Relaxed structures: amorphous Si70Al30 oxynitride with 70% N

A learned potential made each cell by melting and quenching, and DFT then relaxed it at 0 K.

A cell of the glass, with its volume free (Al13N41O18Si30), relaxed in r2SCAN+rVV10:
102
Lattice="10.6491 0 0 0 10.6491 0 0 0 10.6491" pbc="T T T"
N 4.759 4.494 0.182
Si 2.354 10.291 0.172
Al 8.753 3.024 0.504
N 6.98 3.098 0.578
O 10.221 6.815 0.679
Al 7.037 7.679 0.849
N 3.378 9.086 0.879
N 7.601 0.392 1.01
Al 0.271 8.542 1.023
Al 5.028 9.822 0.993
N 4.791 1.096 1.054
Si 0.852 2.022 1.343
N 2.113 0.876 1.427
N 3.713 6.331 1.46
N 9.733 1.744 1.677
Al 6.468 1.775 1.661
O 9.435 4.385 1.686
Si 4.421 4.682 1.901
Si 9.365 6.017 1.935
N 6.092 8.752 1.901
O 9.774 9.487 1.874
N 7.786 6.507 2.002
Si 8.929 0.201 2.057
Si 3.516 1.629 2.135
Si 3.23 7.896 2.084
O 3.671 3.257 2.248
O 1.455 8.046 2.365
N 1.052 3.148 2.57
Al 9.866 3.158 2.987
N 5.582 4.863 3.151
O 10.261 6.49 3.234
Si 6.927 5.998 3.447
N 6.579 2.109 3.486
Si 5.726 8.65 3.527
O 3.817 1.06 3.619
N 4.01 8.315 3.558
N 8.439 0.106 3.726
Si 0.63 7.637 3.836
Si 1.345 3.212 4.215
Si 6.372 3.67 4.234
N 7.817 4.742 4.238
O 5.926 10.095 4.312
N 6.556 7.412 4.398
Si 6.946 0.74 4.457
O 2.076 4.585 4.642
N 10.241 3.219 4.786
N 1.904 7.199 4.844
N 10.524 8.847 4.769
Si 9.222 9.879 4.93
Si 3.09 0.813 5.076
N 1.791 1.887 5.147
Si 3.174 8.366 5.053
N 2.329 9.901 5.074
Al 9.255 4.678 5.454
Si 1.561 5.741 5.661
N 5.728 3.463 5.866
O 10.621 5.697 5.926
Si 0.85 9.763 5.976
N 10.036 0.323 6.138
N 7.13 1.154 6.143
Al 0.227 2.012 6.112
O 8.139 9.419 6.102
Al 6.078 7.59 6.183
N 4.201 7.995 6.398
N 4.053 0.84 6.502
Al 5.506 1.884 6.9
Si 6.492 4.503 6.946
N 8.223 4.501 6.918
Si 8.278 0.25 6.965
N 2.502 5.719 7.064
N 5.625 5.982 7.078
Si 4.008 6.532 7.338
N 1.577 9.584 7.514
O 0.575 2.582 7.713
Al 3.111 10.539 7.711
O 6.979 7.893 7.753
O 9.916 8.729 8.087
Al 8.298 8.74 8.453
Si 8.425 4.467 8.597
N 8.056 10.623 8.595
Si 1.976 5.961 8.679
Al 6.774 6.407 8.738
N 6.674 4.469 8.778
Si 0.703 8.882 8.776
N 5.369 2.199 8.931
N 3.604 6.457 9.075
N 0.945 7.238 9.112
Si 0.289 3.228 9.151
N 8.72 6.075 9.22
N 0.796 4.866 9.34
N 9.263 3.278 9.437
N 3.239 0.296 9.48
Si 10.349 6.21 9.657
Si 4.704 1.004 9.889
Si 5.92 3.515 9.988
O 5.749 10.248 9.967
Si 7.432 10.374 10.134
O 5.921 6.902 10.267
O 7.884 8.728 10.26
N 0.876 9.605 10.324
O 0.911 2.426 10.417
Si 4.413 6.133 10.514

A cell of the glass, with its volume free (Al13N41O18Si30), relaxed in r2SCAN+rVV10:
102
Lattice="10.6194 0 0 0 10.6194 0 0 0 10.6194" pbc="T T T"
Al 9.805 5.906 0.002
Si 3.095 7.318 0.04
N 7.182 8.039 0.042
O 3.11 0.325 0.153
Si 3.502 4.311 0.67
O 0.102 7.379 0.735
N 10.369 4.332 0.803
N 8.175 5.652 0.834
Si 9.155 1.632 0.851
N 7.872 2.832 0.92
N 8.82 10.499 0.896
N 5.166 4.018 0.961
N 3.101 6.002 1.155
O 2.414 8.452 1.175
N 2.526 3.032 1.309
Si 6.151 2.727 1.523
Si 7.385 6.989 1.464
N 5.263 1.234 1.554
Al 3.383 1.409 1.626
Si 8.787 4.26 1.599
Si 0.853 3.346 1.726
N 10.568 1.834 1.775
Si 0.991 8.074 1.929
O 8.496 7.916 2.282
Si 8.734 9.497 2.263
O 0.024 9.364 2.508
Al 5.485 4.784 2.63
N 6.149 6.525 2.593
O 2.369 0.421 2.837
Al 0.545 0.491 2.802
Si 2.986 6.402 2.849
Al 6.046 0.33 2.874
O 3.702 4.829 3.144
O 1.436 7.018 3.079
N 6.375 3.27 3.19
N 1.09 4.045 3.304
N 8.912 4.149 3.279
N 7.687 10.24 3.349
Si 2.61 3.892 4.024
N 3.881 7.187 4.137
N 3.327 2.371 4.24
Si 7.777 3.254 4.182
Si 5.65 6.942 4.169
Al 10.29 4.669 4.358
Si 2.291 1.008 4.486
N 5.753 0.729 4.603
N 0.618 0.978 4.562
N 8.49 1.717 4.791
Si 7.401 0.401 4.914
O 6.511 8.01 4.961
Si 4.511 1.638 5.337
N 5.366 5.544 5.255
N 2.511 4.918 5.366
Si 10.056 1.71 5.549
Si 3.736 6.038 5.517
N 3.251 0.412 5.726
N 7.536 3.947 5.748
N 9.531 5.76 5.749
N 10.371 3.374 5.94
Si 5.973 4.294 6.254
N 5.09 2.785 6.423
Si 8.992 4.356 6.549
Al 6.34 8.677 6.526
N 7.508 10.18 6.473
O 9.865 8.571 6.648
Al 1.302 4.433 6.682
O 2.216 8.54 6.756
O 9.923 0.674 6.866
O 4.769 9.226 6.869
Si 3.273 9.791 6.895
Al 10.126 6.873 7.012
Si 9.123 9.898 7.067
O 3.797 6.564 7.176
N 1.086 6.094 7.378
O 2.209 3.225 7.482
Si 2.268 7.177 7.702
N 5.758 4.599 7.977
Si 5.491 2.869 8.134
O 8.911 4.214 8.185
N 6.652 7.721 8.175
Al 6.997 0.26 8.381
Al 5.238 6.277 8.412
N 6.913 2.032 8.479
N 2.984 10.405 8.457
N 8.531 9.701 8.759
Si 2.692 2.913 8.947
N 4.255 2.132 9.077
Al 8.348 2.862 9.144
N 9.572 7.088 9.055
Si 8.101 7.948 9.175
N 2.094 7.515 9.341
N 5.647 10.152 9.441
Si 4.233 0.45 9.452
O 1.549 1.868 9.518
Si 1.806 0.268 9.575
O 2.987 4.35 9.71
Al 0.442 8.085 9.695
Si 5.811 8.469 9.685
N 9.435 1.583 9.773
N 0.465 9.904 9.811
N 4.621 7.324 9.885
Si 9.522 10.549 9.913

A cell of the glass, with its volume free (Al13N41O18Si30), relaxed in r2SCAN+rVV10:
102
Lattice="10.4589 0 0 0 10.4589 0 0 0 10.4589" pbc="T T T"
O 4.063 10.325 0.048
N 3.66 3.024 0.182
N 9.22 10.213 0.193
Si 1.348 6.762 0.287
Si 2.599 9.614 0.324
Al 4.356 7.012 0.491
Al 5.758 2.627 0.587
N 5.815 8.373 0.639
N 2.715 7.855 0.712
N 6.528 0.732 0.806
N 6.903 4.176 0.797
N 1.312 5.196 0.966
O 0.261 7.662 1.207
Al 2.873 4.305 1.331
Si 9.134 7.292 1.381
Al 3.364 1.682 1.521
N 2.225 0.155 1.636
O 4.067 5.649 1.755
Si 8.975 10.136 1.809
Si 7.54 5.03 2.149
N 9.139 5.734 2.142
Si 6.607 8.206 2.22
N 8.272 8.564 2.152
Si 0.219 4.958 2.297
N 5.06 1.981 2.368
O 8.217 1.138 2.505
Si 6.343 0.791 2.602
N 10.346 3.205 2.633
N 6.477 6.463 2.598
N 2.709 3.09 2.747
O 10.25 10.14 2.767
Si 1.348 10.226 2.999
N 5.907 9.48 3.067
Si 8.802 2.645 3.245
Si 4.967 5.919 3.163
Al 2.375 7.17 3.213
N 7.564 3.808 3.343
N 1.298 5.705 3.497
Si 1.292 2.654 3.575
Al 4.299 2.901 3.837
O 1.711 8.748 3.818
N 1.572 1.003 4.133
N 3.978 6.929 4.113
N 4.993 4.612 4.344
N 6.399 0.985 4.396
O 3.886 10.188 4.545
Si 5.505 10.008 4.635
N 8.936 2.165 4.858
Al 6.79 4.203 4.989
N 0.989 3.42 5.071
Si 1.279 5.107 5.093
Si 2.903 0.826 5.209
O 3.696 2.189 5.345
Si 4.082 5.783 5.456
Si 7.455 1.571 5.571
Al 1.261 8.894 5.574
O 10.045 9.27 5.569
N 7.708 5.559 5.777
O 0.035 5.935 5.765
Si 10.203 2.616 5.912
N 2.565 5.499 6.112
O 5.771 9.37 6.082
N 6.653 2.857 6.297
Si 9.226 5.265 6.52
O 2.3 10.309 6.465
O 8.017 0.413 6.574
O 0.115 1.196 6.594
O 5.085 6.041 6.721
Si 9.554 10.359 6.687
N 9.747 3.727 7.12
Si 7.128 6.238 7.245
N 1.649 7.994 7.151
N 8.965 6.445 7.749
Si 5.766 9.108 7.685
Si 6.078 3.18 7.841
Al 2.055 6.218 7.801
N 6.642 7.699 7.93
Al 10.292 7.86 7.869
Si 2.484 9.353 7.884
N 4.435 3.498 8.057
O 4.068 9.009 8.056
N 9.769 9.542 8.126
N 6.771 4.839 8.306
Al 4.833 5.349 8.425
Si 10.254 3.16 8.729
O 1.476 3.248 8.795
N 6.377 10.154 8.891
N 9.704 1.63 9.123
Si 3.081 3.671 9.085
N 3.073 5.457 9.104
N 0.584 6.667 9.178
N 6.859 2.505 9.266
Si 9.437 5.984 9.347
N 1.676 9.935 9.346
Si 10.337 0.058 9.405
Al 7.844 0.871 9.655
Si 7.568 4.046 9.699
N 9.295 4.316 9.655
Al 6.785 7.443 9.741
O 5.405 6.291 9.819
N 8.426 6.937 10.328
Si 5.665 10.005 10.418

A cell of the glass, with its volume free (Al13N41O18Si30), relaxed in r2SCAN+rVV10:
102
Lattice="10.4104 0 0 0 10.4104 0 0 0 10.4104" pbc="T T T"
Si 0.377 0.391 0.11
N 7.194 1.739 0.325
O 1.732 5.155 0.278
O 5.592 7.08 0.352
N 8.13 7.866 0.407
O 2.333 2.36 0.468
O 6.448 4.408 0.498
Si 5.235 5.485 0.533
Al 1.279 7.986 0.528
Si 6.48 8.479 0.455
N 10.232 1.779 0.974
Si 0.259 5.134 0.966
N 1.168 9.71 1.086
Al 8.59 1.039 1.233
Al 3.802 1.456 1.213
Si 6.446 2.952 1.251
O 2.72 7.433 1.293
N 10.407 6.766 1.593
Si 1.039 2.523 1.813
N 6.266 9.455 1.834
O 3.729 10.182 1.824
Si 8.664 7.17 1.866
N 4.921 2.659 1.965
N 4.419 5.353 2.053
N 0.473 4.078 2.363
O 7.926 5.841 2.433
Si 3.574 6.772 2.476
O 7.327 3.162 2.643
Al 2.047 10.09 2.706
N 1.896 1.578 2.886
Si 4.821 9.561 2.941
Si 4.508 3.896 3.022
N 8.232 0.766 3.079
O 4.532 7.942 3.095
N 8.504 8.33 3.108
Si 7.443 9.65 3.09
Al 0.855 6.967 3.259
N 2.506 6.354 3.719
O 1.149 8.696 3.841
Al 7.432 4.973 3.891
Si 7.914 2.225 3.958
Si 10.307 4.285 4.067
O 5.702 4.396 4.191
N 3.367 10.39 4.192
N 3.605 3.257 4.318
N 6.08 9.679 4.275
Si 2.695 1.731 4.405
N 10.016 6.074 4.407
N 8.788 3.637 4.456
Al 8.697 7.394 4.656
N 7.179 6.545 5.24
Si 3.023 6.666 5.272
N 1.025 4.269 5.392
N 7.062 1.803 5.49
Al 5.904 7.96 5.529
Si 0.879 8.625 5.515
Si 4.71 4.051 5.619
Si 6.186 0.31 5.685
N 9.635 8.606 5.685
N 1.802 1.767 5.845
N 3.963 8.06 5.791
Si 3.402 9.721 5.783
Si 0.369 5.673 5.975
N 3.971 5.541 6.098
N 1.437 7.051 6.163
N 4.657 0.243 6.493
Al 2.271 3.419 6.515
N 1.835 9.578 6.496
O 6.438 4.174 6.606
N 7.063 9.538 6.564
N 4.135 3.05 6.806
Si 8.771 9.39 6.844
Al 6.92 5.881 7.008
Al 1.063 0.691 7.069
Si 7.183 2.737 7.093
O 9.56 0.395 7.175
Si 4.506 1.621 7.503
Al 4.093 6.854 7.478
N 10.309 5.66 7.622
N 5.841 7.322 7.56
N 8.682 3.035 7.992
N 6.176 1.705 8.098
Si 1.003 6.952 8.088
Si 6.717 8.682 8.073
N 8.407 8.384 8.158
O 3.174 1.274 8.404
N 2.05 3.759 8.436
O 7.819 5.541 8.424
N 2.604 6.592 8.548
Si 9.14 4.665 8.576
Al 9.335 1.43 8.688
N 0.79 1.213 8.94
Si 2.128 2.264 9.183
Si 2.661 5.077 9.336
N 0.359 7.945 9.328
N 6.258 9.531 9.477
Si 9.164 8.575 9.629
Si 6.155 0.897 9.664
O 4.245 4.991 9.737
N 9.187 10.314 10.03
O 4.696 1.156 10.207
O 9.663 4.679 10.159
